Relaxed crystal structures

HfZr2C2 (P-3m1), relaxed in r2SCAN:
{"group": "P-3m1", "cell": {"a": 3.324, "c": 8.075}, "sites": [["Hf", "1a", 0, 0, 0], ["C", "2d", "1/3", "2/3", 0.169], ["Zr", "2d", "2/3", "1/3", 0.317]]}

HfZr2C2 (R-3m), relaxed in r2SCAN:
{"group": "R-3m", "cell": {"a": 3.315, "c": 24.293}, "sites": [["Hf", "3a", 0, 0, 0], ["C", "6c", 0, 0, 0.3896], ["Zr", "6c", 0, 0, 0.2272]]}

Hf2Zr3C3 (P63/mmc), relaxed in r2SCAN:
{"group": "P6_3/mmc", "cell": {"a": 3.296, "c": 26.691}, "sites": [["Hf", "4f", "1/3", "2/3", 0.0487], ["Zr", "4e", 0, 0, 0.1474], ["Zr", "2c", "1/3", "2/3", 0.25], ["C", "2a", 0, 0, 0], ["C", "4f", "2/3", "1/3", 0.1016]]}

Hf2Zr6C3 (R-3m), relaxed in r2SCAN:
{"group": "R-3m", "cell": {"a": 3.288, "c": 62.938}, "sites": [["C", "3a", 0, 0, 0], ["Hf", "6c", 0, 0, 0.3127], ["C", "6c", 0, 0, 0.3765], ["Zr", "6c", 0, 0, 0.0626], ["Zr", "6c", 0, 0, 0.2271], ["Zr", "6c", 0, 0, 0.1463]]}

HfZrC (R-3m), relaxed in r2SCAN:
{"group": "R-3m", "cell": {"a": 3.289, "c": 94.736}, "sites": [["Hf", "6c", 0, 0, 0.3185], ["C", "6c", 0, 0, 0.0273], ["Hf", "6c", 0, 0, 0.3758], ["C", "6c", 0, 0, 0.2773], ["Hf", "6c", 0, 0, 0.0698], ["C", "6c", 0, 0, 0.418], ["Zr", "6c", 0, 0, 0.2357], ["Zr", "6c", 0, 0, 0.1266], ["Zr", "6c", 0, 0, 0.1801]]}

Hf3Zr2C2 (P3m1), relaxed in r2SCAN:
{"group": "P3m1", "cell": {"a": 3.27, "c": 39.349}, "sites": [["Hf", "1a", 0, 0, 0], ["C", "1c", "2/3", "1/3", 0.0305], ["Hf", "1b", "1/3", "2/3", 0.0666], ["C", "1a", 0, 0, 0.0998], ["Hf", "1c", "2/3", "1/3", 0.1328], ["C", "1b", "1/3", "2/3", 0.1692], ["Hf", "1a", 0, 0, 0.1993], ["Hf", "1c", "2/3", "1/3", 0.2705], ["C", "1b", "1/3", "2/3", 0.3023], ["Hf", "1a", 0, 0, 0.3351], ["Zr", "1c", "2/3", "1/3", 0.4032], ["Zr", "1a", 0, 0, 0.4673], ["Hf", "1c", "2/3", "1/3", 0.5363], ["C", "1b", "1/3", "2/3", 0.567], ["Hf", "1a", 0, 0, 0.6021], ["C", "1c", "2/3", "1/3", 0.6372], ["Hf", "1b", "1/3", "2/3", 0.6679], ["Zr", "1a", 0, 0, 0.7369], ["Zr", "1b", "1/3", "2/3", 0.8014], ["Zr", "1a", 0, 0, 0.8666], ["Zr", "1b", "1/3", "2/3", 0.9312]]}

Hf3Zr2C2 (P3m1), relaxed in PBEsol:
{"group": "P3m1", "cell": {"a": 3.239, "c": 38.923}, "sites": [["Hf", "1a", 0, 0, 0], ["C", "1c", "2/3", "1/3", 0.0307], ["Hf", "1b", "1/3", "2/3", 0.067], ["C", "1a", 0, 0, 0.1004], ["Hf", "1c", "2/3", "1/3", 0.1335], ["C", "1b", "1/3", "2/3", 0.1701], ["Hf", "1a", 0, 0, 0.2005], ["Hf", "1c", "2/3", "1/3", 0.2716], ["C", "1b", "1/3", "2/3", 0.3039], ["Hf", "1a", 0, 0, 0.3369], ["Zr", "1c", "2/3", "1/3", 0.4047], ["Zr", "1a", 0, 0, 0.4686], ["Hf", "1c", "2/3", "1/3", 0.5372], ["C", "1b", "1/3", "2/3", 0.5681], ["Hf", "1a", 0, 0, 0.6034], ["C", "1c", "2/3", "1/3", 0.6387], ["Hf", "1b", "1/3", "2/3", 0.6696], ["Zr", "1a", 0, 0, 0.7383], ["Zr", "1b", "1/3", "2/3", 0.8025], ["Zr", "1a", 0, 0, 0.8672], ["Zr", "1b", "1/3", "2/3", 0.9316]]}

Hf11Zr4C8 (P3m1), relaxed in r2SCAN:
{"group": "P3m1", "cell": {"a": 3.286, "c": 39.74}, "sites": [["Hf", "1a", 0, 0, 0], ["C", "1c", "2/3", "1/3", 0.0296], ["Hf", "1b", "1/3", "2/3", 0.0656], ["C", "1a", 0, 0, 0.0982], ["Hf", "1c", "2/3", "1/3", 0.1308], ["C", "1b", "1/3", "2/3", 0.1668], ["Hf", "1a", 0, 0, 0.1964], ["Hf", "1c", "2/3", "1/3", 0.267], ["C", "1b", "1/3", "2/3", 0.2983], ["Hf", "1a", 0, 0, 0.3307], ["Zr", "1c", "2/3", "1/3", 0.3979], ["Zr", "1a", 0, 0, 0.4613], ["Hf", "1c", "2/3", "1/3", 0.5292], ["C", "1b", "1/3", "2/3", 0.5597], ["Hf", "1a", 0, 0, 0.5941], ["C", "1c", "2/3", "1/3", 0.629], ["Hf", "1b", "1/3", "2/3", 0.659], ["Hf", "1a", 0, 0, 0.7291], ["C", "1c", "2/3", "1/3", 0.7612], ["Hf", "1b", "1/3", "2/3", 0.7917], ["Zr", "1c", "2/3", "1/3", 0.8635], ["C", "1a", 0, 0, 0.8958], ["Zr", "1b", "1/3", "2/3", 0.9278]]}

Hf14Zr2C9 (P3m1), relaxed in r2SCAN:
{"group": "P3m1", "cell": {"a": 3.283, "c": 42.234}, "sites": [["Hf", "1a", 0, 0, 0], ["C", "1c", "2/3", "1/3", 0.0278], ["Hf", "1b", "1/3", "2/3", 0.0617], ["C", "1a", 0, 0, 0.0924], ["Hf", "1c", "2/3", "1/3", 0.1232], ["C", "1b", "1/3", "2/3", 0.157], ["Hf", "1a", 0, 0, 0.1849], ["Hf", "1c", "2/3", "1/3", 0.2514], ["C", "1b", "1/3", "2/3", 0.2809], ["Hf", "1a", 0, 0, 0.3114], ["Zr", "1c", "2/3", "1/3", 0.3747], ["Zr", "1a", 0, 0, 0.4344], ["Hf", "1c", "2/3", "1/3", 0.4983], ["C", "1b", "1/3", "2/3", 0.527], ["Hf", "1a", 0, 0, 0.5593], ["C", "1c", "2/3", "1/3", 0.5923], ["Hf", "1b", "1/3", "2/3", 0.6204], ["Hf", "1a", 0, 0, 0.6867], ["C", "1c", "2/3", "1/3", 0.7166], ["Hf", "1b", "1/3", "2/3", 0.7454], ["Hf", "1c", "2/3", "1/3", 0.812], ["C", "1b", "1/3", "2/3", 0.8398], ["Hf", "1a", 0, 0, 0.8726], ["C", "1c", "2/3", "1/3", 0.9051], ["Hf", "1b", "1/3", "2/3", 0.9333]]}

Hf13Zr4C8 (P3m1), relaxed in r2SCAN:
{"group": "P3m1", "cell": {"a": 3.276, "c": 44.708}, "sites": [["Hf", "1a", 0, 0, 0], ["C", "1c", "2/3", "1/3", 0.0267], ["Hf", "1b", "1/3", "2/3", 0.0585], ["C", "1a", 0, 0, 0.0877], ["Hf", "1c", "2/3", "1/3", 0.1166], ["C", "1b", "1/3", "2/3", 0.1488], ["Hf", "1a", 0, 0, 0.1751], ["Hf", "1c", "2/3", "1/3", 0.2377], ["C", "1b", "1/3", "2/3", 0.266], ["Hf", "1a", 0, 0, 0.2933], ["Hf", "1b", "1/3", "2/3", 0.3563], ["C", "1a", 0, 0, 0.3826], ["Hf", "1c", "2/3", "1/3", 0.4138], ["C", "1b", "1/3", "2/3", 0.4442], ["Hf", "1a", 0, 0, 0.4715], ["Zr", "1c", "2/3", "1/3", 0.5317], ["Hf", "1a", 0, 0, 0.5912], ["C", "1b", "1/3", "2/3", 0.6203], ["Hf", "1c", "2/3", "1/3", 0.6476], ["Hf", "1b", "1/3", "2/3", 0.7103], ["C", "1c", "2/3", "1/3", 0.7375], ["Hf", "1a", 0, 0, 0.7665], ["Zr", "1b", "1/3", "2/3", 0.8262], ["Zr", "1a", 0, 0, 0.8827], ["Zr", "1b", "1/3", "2/3", 0.9394]]}

Hf14Zr2C9 (P3m1), relaxed in PBEsol:
{"group": "P3m1", "cell": {"a": 3.256, "c": 41.867}, "sites": [["Hf", "1a", 0, 0, 0], ["C", "1c", "2/3", "1/3", 0.028], ["Hf", "1b", "1/3", "2/3", 0.062], ["C", "1a", 0, 0, 0.0927], ["Hf", "1c", "2/3", "1/3", 0.1235], ["C", "1b", "1/3", "2/3", 0.1574], ["Hf", "1a", 0, 0, 0.1855], ["Hf", "1c", "2/3", "1/3", 0.2516], ["C", "1b", "1/3", "2/3", 0.2815], ["Hf", "1a", 0, 0, 0.312], ["Zr", "1c", "2/3", "1/3", 0.3751], ["Zr", "1a", 0, 0, 0.4341], ["Hf", "1c", "2/3", "1/3", 0.4978], ["C", "1b", "1/3", "2/3", 0.5265], ["Hf", "1a", 0, 0, 0.559], ["C", "1c", "2/3", "1/3", 0.592], ["Hf", "1b", "1/3", "2/3", 0.6203], ["Hf", "1a", 0, 0, 0.6865], ["C", "1c", "2/3", "1/3", 0.7164], ["Hf", "1b", "1/3", "2/3", 0.7456], ["Hf", "1c", "2/3", "1/3", 0.812], ["C", "1b", "1/3", "2/3", 0.84], ["Hf", "1a", 0, 0, 0.8727], ["C", "1c", "2/3", "1/3", 0.9054], ["Hf", "1b", "1/3", "2/3", 0.9336]]}

Hf14Zr2C9 (R-3m), relaxed in r2SCAN:
{"group": "R-3m", "cell": {"a": 6.564, "c": 32.001}, "sites": [["C", "3a", 0, 0, 0], ["C", "9e", 0.5, 0, 0], ["C", "9d", 0.5, 0, 0.5], ["C", "6c", 0, 0, 0.2497], ["Hf", "6c", 0, 0, 0.3731], ["Hf", "18h", 0.8292, 0.1708, 0.0394], ["Hf", "18h", 0.508, 0.492, 0.126], ["Zr", "6c", 0, 0, 0.1274]]}

Hf14Zr2C9 (R-3m), relaxed in r2SCAN:
{"group": "R-3m", "cell": {"a": 6.567, "c": 31.937}, "sites": [["C", "3a", 0, 0, 0], ["Hf", "18h", 0.1619, 0.8381, 0.0439], ["Hf", "6c", 0, 0, 0.2882], ["C", "18h", 0.832, 0.168, 0.0831], ["C", "6c", 0, 0, 0.4161], ["Hf", "18h", 0.4982, 0.5018, 0.1228], ["Zr", "6c", 0, 0, 0.1249]]}

Hf3Zr2C2 (P21/m), relaxed in r2SCAN:
{"group": "P2_1/m", "cell": {"a": 5.645, "b": 3.278, "c": 26.328, "beta": 94.18}, "sites": [["C", "2e", 0.2469, 0.25, 0.0006], ["Hf", "2e", 0.1104, 0.75, 0.0476], ["Hf", "2e", 0.5895, 0.25, 0.0513], ["C", "2e", 0.4501, 0.75, 0.1014], ["Hf", "2e", 0.7915, 0.75, 0.1561], ["Hf", "2e", 0.3077, 0.25, 0.1539], ["C", "2e", 0.1474, 0.75, 0.204], ["C", "2e", 0.6491, 0.25, 0.2039], ["Hf", "2e", 0.4972, 0.75, 0.2533], ["Hf", "2e", 0.002, 0.25, 0.2522], ["Zr", "2e", 0.8709, 0.75, 0.3543], ["Zr", "2e", 0.3697, 0.25, 0.3543], ["Zr", "2e", 0.5676, 0.75, 0.4515], ["Zr", "2e", 0.0664, 0.25, 0.4513]]}

Hf3Zr2C2 (Cm), relaxed in r2SCAN:
{"group": "Cm", "cell": {"a": 5.656, "b": 9.802, "c": 26.353, "beta": 94.15}, "sites": [["C", "2a", 0, 0, 0], ["C", "4b", -0.0029, 0.3329, 0], ["Hf", "2a", 0.3354, 0, 0.0519], ["Hf", "4b", 0.3541, 0.3269, 0.0505], ["C", "4b", 0.6982, 0.3334, 0.1026], ["Hf", "2a", 0.0618, 0, 0.1551], ["Hf", "4b", 0.0436, 0.327, 0.1551], ["C", "2a", 0.3986, 0, 0.2054], ["C", "4b", 0.4005, 0.3326, 0.2054], ["Hf", "2a", 0.749, 0, 0.2522], ["Hf", "4b", 0.7498, 0.3332, 0.2542], ["Zr", "2a", 0.114, 0, 0.3552], ["Zr", "4b", 0.119, 0.335, 0.3553], ["Zr", "2a", 0.8193, 0, 0.4531], ["Zr", "4b", 0.8163, 0.3342, 0.4524], ["Zr", "2a", 0.185, 0, 0.5507], ["Zr", "4b", 0.1828, 0.3328, 0.5493], ["Zr", "2a", 0.8778, 0, 0.6468], ["Zr", "4b", 0.8849, 0.3311, 0.6469], ["Hf", "2a", 0.2497, 0, 0.7468], ["Hf", "4b", 0.2503, 0.3332, 0.7487], ["C", "2a", 0.5997, 0, 0.7974], ["C", "4b", 0.6003, 0.3335, 0.7973], ["Hf", "2a", 0.9602, 0, 0.8451], ["Hf", "4b", 0.9441, 0.3391, 0.8454], ["C", "2a", 0.2996, 0, 0.8992], ["Hf", "2a", 0.6373, 0, 0.9535], ["Hf", "4b", 0.6543, 0.3395, 0.9515]]}
